Relaxed point defects in VMo2C2 (R-3m)

Each is one defect in a periodic cell, named by the atoms that it adds and removes. Nearby atoms may have rearranged, and its site needn't be the most stable one. Unless it was free, the lattice is the bulk crystal's, which may come from another functional.

One interstitial H atom (C14HMo14V7), relaxed in r2SCAN with the lattice free:
36
Lattice="-7.4211 -2.5707 0 5.9369 -5.1415 0 -4.4527 0.8569 7.2505" pbc="T T T"
V -2.956 -5.146 0.009
V -4.443 -2.574 0.009
V 1.494 -2.576 0.009
C -1.468 -6 1.207
C 1.49 -5.999 1.207
C -5.923 -3.429 1.207
C -2.957 -3.436 1.207
C 0.01 -3.438 1.207
C 2.975 -3.43 1.207
C -1.474 -0.861 1.163
Mo -2.958 -6.864 2.396
Mo -4.442 -4.289 2.42
Mo -1.473 -4.287 2.415
Mo 1.496 -4.29 2.415
Mo -5.928 -1.718 2.415
Mo -2.954 -1.716 2.396
Mo 0.007 -1.716 2.396
H -1.474 -0.861 3.62
Mo -5.927 -5.144 4.824
Mo -2.958 -5.147 4.824
Mo 0.011 -5.146 4.82
Mo -7.415 -2.577 4.844
Mo -4.44 -2.575 4.824
Mo -1.474 -2.57 4.844
Mo -2.954 -0.006 4.844
C -4.441 -5.997 6.033
C -5.922 -3.435 6.033
C -2.963 -3.434 6.033
C 0.015 -3.433 6.032
C -7.411 -0.857 6.032
C -4.446 -0.864 6.032
C -8.895 -3.432 6.076
V -4.442 -4.289 7.245
V -1.475 -4.289 7.231
V -5.926 -1.719 7.231
V -4.441 0.854 7.231

One interstitial N atom (C26Mo26NV13), relaxed in r2SCAN with the lattice free:
66
Lattice="-4.4474 -4.2796 7.2799 -5.9299 1.7118 -7.2799 1.4825 -5.9913 -7.2799" pbc="T T T"
N -5.928 -5.138 -10.925
Mo -4.458 -4.285 -9.689
C -2.976 -5.134 -8.502
C -4.451 -2.573 -8.491
C -5.928 -5.138 -8.375
V -1.49 -5.985 -7.331
V -2.957 -3.425 -7.258
V -4.442 -0.864 -7.313
V -7.423 -5.997 -7.24
V -4.437 -6.002 -7.24
V -5.925 -3.414 -7.24
C -8.903 -6.859 -6.069
C -5.919 -6.852 -6.058
C -2.951 -6.853 -6.069
C -7.417 -4.288 -6.058
C -4.448 -4.273 -6.058
C -1.481 -4.288 -6.079
C -5.931 -1.702 -6.069
C -2.962 -1.711 -6.066
C -4.451 0.857 -6.079
Mo -7.385 -7.691 -4.851
Mo -4.425 -7.711 -4.853
Mo -1.468 -7.702 -4.882
Mo -8.908 -5.153 -4.853
Mo -0.002 -5.15 -4.882
Mo -5.928 -5.138 -4.852
Mo -2.989 -5.123 -4.851
Mo -7.411 -2.6 -4.851
Mo -1.481 -2.594 -4.862
Mo -4.451 -2.55 -4.853
Mo -5.937 0.007 -4.882
Mo -2.983 0.009 -4.862
Mo -5.949 -8.556 -2.438
Mo -2.989 -8.576 -2.44
Mo -7.431 -6.005 -2.429
Mo -4.425 -6.006 -2.429
Mo -1.472 -6.003 -2.409
Mo -8.878 -3.411 -2.438
Mo -5.928 -3.403 -2.429
Mo -2.958 -3.447 -2.438
Mo 0.002 -3.396 -2.44
Mo -4.42 -0.873 -2.44
Mo -1.481 -0.858 -2.439
Mo -7.407 -0.846 -2.409
C -4.455 -9.415 -1.233
C -2.958 -6.853 -1.212
C -5.931 -6.847 -1.225
C -7.407 -4.281 -1.225
C -4.447 -4.286 -1.225
C -1.478 -4.295 -1.222
C -8.884 -1.705 -1.222
C -5.928 -1.708 -1.212
C -2.961 -1.723 -1.233
C 0.008 -1.708 -1.233
V -1.484 -2.582 -0.051
V -4.443 -7.7 -0.033
V -5.928 -5.138 -0.006
V -2.967 -5.133 0.022
V -7.413 -2.576 0.022
V -4.452 -2.571 -0.033
C -1.481 -0.858 1.084
C -4.45 -5.994 1.214
C -5.926 -3.429 1.214
C -2.958 -3.423 1.2
Mo -4.425 -4.27 2.418
V -4.434 -4.278 7.229

One interstitial Li atom (C26LiMo26V13), relaxed in r2SCAN with the lattice free:
66
Lattice="-4.4789 -4.3098 7.234 -5.9719 1.7239 -7.234 1.493 -6.0338 -7.234" pbc="T T T"
V -4.471 -4.31 -14.454
Li -5.972 -5.173 -10.848
Mo -4.353 -4.242 -9.571
C -5.972 -5.173 -8.539
C -2.954 -5.188 -8.417
C -4.477 -2.557 -8.425
V -4.472 -0.873 -7.274
V -7.473 -6.037 -7.241
V -4.474 -6.042 -7.241
V -1.498 -6.029 -7.22
V -5.969 -3.441 -7.241
V -2.974 -3.448 -7.188
C -8.929 -6.877 -6.045
C -5.974 -6.893 -6.024
C -3.018 -6.882 -6.045
C -7.46 -4.311 -6.024
C -4.481 -4.315 -6.024
C -1.518 -4.295 -6.037
C -5.969 -1.76 -6.045
C -2.98 -1.725 -6.021
C -4.452 0.874 -6.037
C 0 -6.897 -5.922
Mo -1.619 -7.828 -4.891
Mo 0.003 -5.029 -4.891
Mo -5.849 -0.076 -4.891
Mo -4.492 -7.77 -4.815
Mo -7.449 -7.742 -4.813
Mo -8.961 -5.157 -4.815
Mo -5.972 -5.173 -4.825
Mo -3.009 -5.168 -4.813
Mo -7.458 -2.61 -4.813
Mo -4.463 -2.593 -4.815
Mo -1.491 -2.579 -4.808
Mo -2.979 -0.007 -4.808
Mo -5.959 -8.61 -2.413
Mo -3.002 -8.639 -2.415
Mo -7.457 -6.032 -2.419
Mo -4.486 -6.03 -2.419
Mo -8.955 -3.466 -2.413
Mo -5.974 -3.458 -2.419
Mo -3.002 -3.443 -2.413
Mo -0.007 -3.426 -2.415
Mo -4.456 -0.869 -2.415
Mo -1.493 -0.863 -2.402
Mo -1.616 -5.961 -2.337
Mo -7.468 -1.007 -2.337
C -4.477 -9.487 -1.203
C -5.969 -6.892 -1.207
C -3.013 -6.911 -1.191
C -7.462 -4.317 -1.207
C -4.485 -4.311 -1.207
C -1.496 -4.276 -1.183
C -8.987 -1.745 -1.183
C -5.947 -1.742 -1.191
C -2.984 -1.721 -1.203
C -0.005 -1.725 -1.203
V -4.475 -7.748 -0.04
V -5.972 -5.173 0.003
V -2.993 -5.164 0.046
V -7.469 -2.598 0.046
V -4.491 -2.589 -0.04
V -1.496 -2.595 0.014
C -4.482 -6.03 1.213
C -5.975 -3.455 1.213
C -2.988 -3.479 1.197
Mo -4.487 -4.314 2.426

One interstitial B atom (BC26Mo26V13), relaxed in r2SCAN with the lattice free:
66
Lattice="-4.4465 -3.4095 6.918 -5.9318 0.863 -7.2247 1.483 -6.7831 -8.1404" pbc="T T T"
B -4.446 -6.364 -11.751
Mo -5.947 -7.374 -10.638
Mo -4.442 -4.787 -10.326
C -7.442 -8.372 -9.532
C -5.937 -5.8 -9.241
C -2.945 -5.788 -9.242
C -4.452 -3.215 -8.918
V -7.415 -6.789 -8.141
V -4.445 -6.797 -8.093
V -1.48 -6.795 -8.139
V -5.929 -4.238 -7.826
V -2.961 -4.237 -7.823
V -4.447 -1.706 -7.536
C -5.897 -7.765 -7.052
C -8.899 -7.772 -7.041
C -2.959 -7.793 -7.023
C -1.514 -5.217 -6.751
C -7.415 -5.241 -6.725
C -4.445 -5.238 -6.717
C -5.923 -2.729 -6.444
C -2.963 -2.686 -6.415
C -4.438 -0.144 -6.121
Mo -7.391 -8.763 -5.946
Mo -4.447 -8.781 -5.929
Mo -8.896 -6.217 -5.615
Mo -5.929 -6.233 -5.625
Mo -2.965 -6.233 -5.623
Mo -0.024 -6.22 -5.641
Mo -7.41 -3.687 -5.322
Mo -4.444 -3.685 -5.317
Mo -1.483 -3.684 -5.322
Mo -5.933 -1.157 -5.036
Mo -2.952 -1.14 -5.006
Mo -5.91 -8.204 -3.444
Mo -2.96 -8.218 -3.431
Mo -7.412 -5.666 -3.122
Mo -4.442 -5.671 -3.126
Mo -1.492 -5.667 -3.131
Mo -8.893 -3.121 -2.819
Mo -5.926 -3.137 -2.829
Mo -2.96 -3.123 -2.815
Mo 0.001 -3.122 -2.82
Mo -4.42 -0.587 -2.496
Mo -1.479 -0.574 -2.514
C -4.448 -9.207 -2.337
C -5.929 -6.657 -2.028
C -2.963 -6.66 -2.025
C -7.407 -4.112 -1.719
C -4.444 -4.115 -1.717
C -1.481 -4.121 -1.722
C -5.922 -1.581 -1.403
C -2.929 -1.59 -1.386
C 0.002 -1.569 -1.42
V -4.456 -7.646 -0.93
V -5.925 -5.102 -0.608
V -2.965 -5.115 -0.611
V -7.407 -2.565 -0.303
V -4.434 -2.571 -0.289
V -1.482 -2.571 -0.314
C -4.446 -6.102 0.497
C -5.927 -3.557 0.806
C -2.961 -3.56 0.809
C -1.498 -1.019 1.104
Mo -4.447 -4.546 1.907
Mo -2.98 -2.012 2.224
V -4.445 -3.42 6.874

One interstitial He atom (C26HeMo26V13), relaxed in r2SCAN with the lattice free:
66
Lattice="-4.4653 -4.2967 7.2478 -5.9537 1.7187 -7.2478 1.4884 -6.0155 -7.2478" pbc="T T T"
Mo -4.472 -4.299 -9.698
C -2.974 -5.141 -8.495
C -4.462 -2.57 -8.504
C -5.951 -5.128 -8.444
V -1.486 -5.996 -7.33
V -5.941 -3.427 -7.319
V -2.969 -3.427 -7.272
V -4.455 -0.858 -7.33
V -7.462 -6.001 -7.247
V -4.448 -5.992 -7.247
C -8.943 -6.873 -6.064
C -3.011 -6.838 -6.104
C -7.448 -4.334 -6.104
C -4.463 -4.273 -6.064
C -1.487 -4.29 -6.068
C -2.976 -1.71 -6.068
C -5.952 -6.867 -6.044
C -0.003 -6.879 -6.048
C -5.961 -1.7 -6.048
Mo -1.652 -7.622 -4.915
Mo -7.449 -2.764 -4.915
Mo -1.487 -2.57 -4.863
Mo -5.78 0.099 -4.915
Mo -7.449 -7.703 -4.845
Mo -4.48 -7.744 -4.845
Mo -8.952 -5.17 -4.849
Mo -5.929 -5.152 -4.845
Mo -0.009 -5.186 -4.848
Mo -2.984 -5.117 -4.849
Mo -4.492 -2.541 -4.848
Mo -2.944 -0.001 -4.849
He -7.441 -0.851 -4.093
Mo -2.962 -8.587 -2.45
Mo -5.957 -3.417 -2.45
Mo -5.956 -8.578 -2.444
Mo -7.433 -6.008 -2.444
Mo -4.469 -6.014 -2.444
Mo -1.473 -6.022 -2.449
Mo -8.923 -3.409 -2.449
Mo -2.969 -3.417 -2.448
Mo -0.012 -3.43 -2.448
Mo -4.484 -0.856 -2.449
Mo -1.48 -0.863 -2.448
Mo -7.441 -0.851 -2.263
C -4.464 -9.443 -1.256
C -4.465 -4.29 -1.256
C -1.491 -4.289 -1.251
C -2.974 -1.707 -1.251
C 0.003 -1.714 -1.251
C -5.952 -6.867 -1.238
C -2.982 -6.869 -1.248
C -7.435 -4.293 -1.248
C -8.947 -1.719 -1.196
C -5.936 -1.722 -1.196
V -2.986 -5.153 -0.082
V -4.468 -2.581 -0.071
V -4.469 -7.721 -0.025
V -5.954 -5.155 -0.025
V -7.436 -2.591 0.001
V -1.487 -2.57 0.026
C -8.887 -3.413 1.144
C -4.463 -6.007 1.179
C -5.94 -3.438 1.184
C -2.962 -3.427 1.2
Mo -4.425 -4.278 2.4
V -4.472 -4.279 7.176

One interstitial Cl atom (C26ClMo26V13), relaxed in r2SCAN with the lattice free:
66
Lattice="-4.4812 -4.312 7.2921 -5.9749 1.7248 -7.2921 1.4937 -6.0368 -7.2921" pbc="T T T"
Mo -4.433 -4.327 -9.821
C -5.956 -5.153 -8.606
C -2.971 -5.166 -8.579
C -4.415 -2.558 -8.629
V -7.467 -6.269 -7.568
V -5.774 -3.336 -7.568
V -4.518 -6.002 -7.355
V -1.493 -6.039 -7.38
V -2.936 -3.465 -7.336
V -4.499 -0.818 -7.31
Cl -7.468 -4.314 -6.312
C -8.946 -6.893 -6.147
C -5.982 -6.866 -6.128
C -2.976 -6.898 -6.147
C -0.007 -6.893 -6.147
C -4.495 -4.305 -6.147
C -1.496 -4.325 -6.147
C -6.001 -1.751 -6.128
C -2.976 -1.72 -6.12
C -4.48 0.848 -6.12
Mo -7.466 -7.772 -4.973
Mo -4.474 -2.583 -4.973
Mo -1.472 -7.754 -4.922
Mo -4.459 -7.744 -4.922
Mo -2.989 -5.199 -4.922
Mo -0.018 -5.163 -4.922
Mo -1.487 -2.617 -4.922
Mo -6.001 0.006 -4.922
Mo -2.987 -0.002 -4.911
Mo -5.77 -5.278 -4.752
Mo -7.482 -2.362 -4.752
C -7.468 -4.314 -3.724
Mo -3.022 -8.66 -2.529
Mo -5.949 -8.608 -2.488
Mo -4.492 -6.06 -2.514
Mo -1.493 -6.039 -2.464
Mo -2.999 -3.404 -2.529
Mo -0.012 -3.431 -2.514
Mo -7.443 -0.864 -2.514
Mo -4.508 -0.852 -2.488
Mo -1.49 -0.894 -2.488
Mo -7.451 -6.029 -2.446
Mo -8.961 -3.471 -2.446
Mo -5.991 -3.442 -2.446
C -4.479 -9.507 -1.287
C -5.959 -6.912 -1.258
C -2.975 -6.929 -1.314
C -4.54 -4.273 -1.337
C -1.522 -4.31 -1.314
C -8.967 -1.798 -1.337
C -5.972 -1.708 -1.258
C -3.003 -1.719 -1.287
C -0.016 -1.734 -1.258
C -7.468 -4.314 -1.134
V -3.187 -5.061 -0.276
V -4.43 -7.75 -0.063
V -1.506 -2.64 -0.063
V -6.004 -5.215 -0.018
V -7.419 -2.596 -0.018
V -4.494 -2.539 -0.044
V -0.036 -0.039 -0.044
C -2.987 -3.469 1.145
C -4.446 -6.05 1.164
C -5.985 -3.446 1.172
Mo -4.489 -4.311 2.319
Mo -3.177 -7.027 2.54

One interstitial F atom (C26FMo26V13), relaxed in r2SCAN with the lattice free:
66
Lattice="-4.4716 -4.3028 7.2499 -5.9621 1.7211 -7.2499 1.4905 -6.0239 -7.2499" pbc="T T T"
C -5.96 -5.163 -10.705
Mo -4.314 -4.199 -9.783
C -3.026 -5.146 -8.429
C -4.486 -2.61 -8.413
F -5.96 -5.163 -8.081
V -1.47 -5.984 -7.253
V -5.935 1.685 -7.253
V -3.041 -3.466 -7.217
V -4.439 -0.838 -7.227
V -7.604 -6.115 -7.042
V -4.313 -6.111 -7.042
V -5.962 -3.264 -7.042
C -8.965 -6.897 -5.972
C -5.939 -6.887 -5.969
C -2.956 -6.899 -5.972
C -7.463 -4.32 -5.969
C -4.477 -4.283 -5.969
C -1.493 -4.294 -6.014
C -5.959 -1.694 -5.972
C -2.981 -1.71 -5.992
C -4.46 0.86 -6.014
Mo -4.468 -7.787 -4.755
Mo -1.478 -7.73 -4.836
Mo -5.96 -5.163 -4.831
Mo 0.01 -5.18 -4.836
Mo -8.978 -5.143 -4.755
Mo -4.434 -2.56 -4.755
Mo -1.508 -2.598 -4.795
Mo -5.978 0.001 -4.836
Mo -2.983 0.025 -4.795
Mo -7.453 -7.778 -4.749
Mo -2.949 -5.149 -4.749
Mo -7.478 -2.563 -4.749
Mo -1.656 -5.941 -2.533
Mo -7.438 -1.047 -2.533
Mo -5.959 -8.581 -2.379
Mo -7.432 -6.028 -2.376
Mo -4.475 -6.007 -2.376
Mo -8.92 -3.455 -2.379
Mo -5.972 -3.456 -2.376
Mo -3.001 -3.454 -2.379
Mo -1.488 -0.861 -2.393
Mo -2.96 -8.599 -2.338
Mo -0.002 -3.462 -2.337
Mo -4.484 -0.847 -2.337
C -4.472 -9.468 -1.194
C -5.958 -6.876 -1.159
C -2.946 -6.885 -1.163
C -1.48 -4.352 -1.18
C -7.444 -4.309 -1.159
C -4.478 -4.306 -1.159
C -8.903 -1.689 -1.18
C -5.976 -1.693 -1.163
C -2.976 -1.722 -1.194
C 0.001 -1.718 -1.194
V -4.504 -7.73 0.023
V -2.927 -5.205 0.033
V -4.465 -2.619 0.023
V -1.532 -2.586 -0.003
V -7.44 -2.516 0.033
V -5.96 -5.163 0.063
C -1.488 -0.861 1.119
C -2.984 -3.45 1.236
C -4.478 -6.031 1.258
C -5.949 -3.447 1.258
Mo -4.446 -4.311 2.455

One interstitial O atom (C26Mo26OV13), relaxed in r2SCAN with the lattice free:
66
Lattice="-4.4494 -4.2815 7.2791 -5.9325 1.7126 -7.2791 1.4831 -5.994 -7.2792" pbc="T T T"
O -5.938 -5.144 -10.92
Mo -4.438 -4.276 -9.672
C -2.984 -5.137 -8.494
C -4.457 -2.58 -8.484
C -5.938 -5.144 -8.384
V -1.498 -5.99 -7.326
V -2.963 -3.431 -7.251
V -4.451 -0.87 -7.31
V -7.435 -6.003 -7.234
V -4.446 -6.01 -7.234
V -5.934 -3.418 -7.234
C -8.916 -6.864 -6.067
C -5.929 -6.857 -6.051
C -2.96 -6.862 -6.067
C -7.427 -4.295 -6.051
C -4.459 -4.279 -6.051
C -1.485 -4.292 -6.077
C -5.939 -1.705 -6.067
C -2.968 -1.716 -6.062
C -4.461 0.849 -6.077
Mo -1.506 -7.724 -4.889
Mo -0.007 -5.123 -4.889
Mo -1.483 -2.598 -4.853
Mo -5.92 -0.015 -4.889
Mo -2.995 0.001 -4.853
Mo -7.4 -7.7 -4.849
Mo -4.434 -7.722 -4.846
Mo -8.924 -5.157 -4.846
Mo -5.938 -5.144 -4.846
Mo -2.993 -5.131 -4.849
Mo -7.421 -2.599 -4.849
Mo -4.457 -2.552 -4.846
Mo -5.959 -8.559 -2.435
Mo -2.993 -8.581 -2.433
Mo -7.439 -6.017 -2.429
Mo -4.432 -6.006 -2.429
Mo -1.507 -5.991 -2.393
Mo -2.97 -3.454 -2.435
Mo -8.886 -3.418 -2.435
Mo -5.944 -3.408 -2.429
Mo -0.006 -3.406 -2.433
Mo -7.42 -0.882 -2.393
Mo -4.434 -0.874 -2.433
Mo -1.489 -0.862 -2.435
C -4.465 -9.424 -1.23
C -5.939 -6.851 -1.22
C -2.966 -6.855 -1.204
C -7.417 -4.289 -1.22
C -4.459 -4.29 -1.22
C -1.488 -4.301 -1.215
C -8.893 -1.711 -1.214
C -5.942 -1.714 -1.204
C -2.968 -1.727 -1.23
C -0.001 -1.711 -1.23
V -4.45 -7.704 -0.031
V -5.938 -5.144 -0.001
V -2.977 -5.135 0.028
V -7.426 -2.583 0.028
V -4.465 -2.575 -0.031
V -1.493 -2.587 -0.047
C -1.489 -0.862 1.103
C -4.459 -5.998 1.217
C -5.938 -3.436 1.217
C -2.97 -3.425 1.202
Mo -4.438 -4.27 2.427
V -4.442 -4.284 7.232
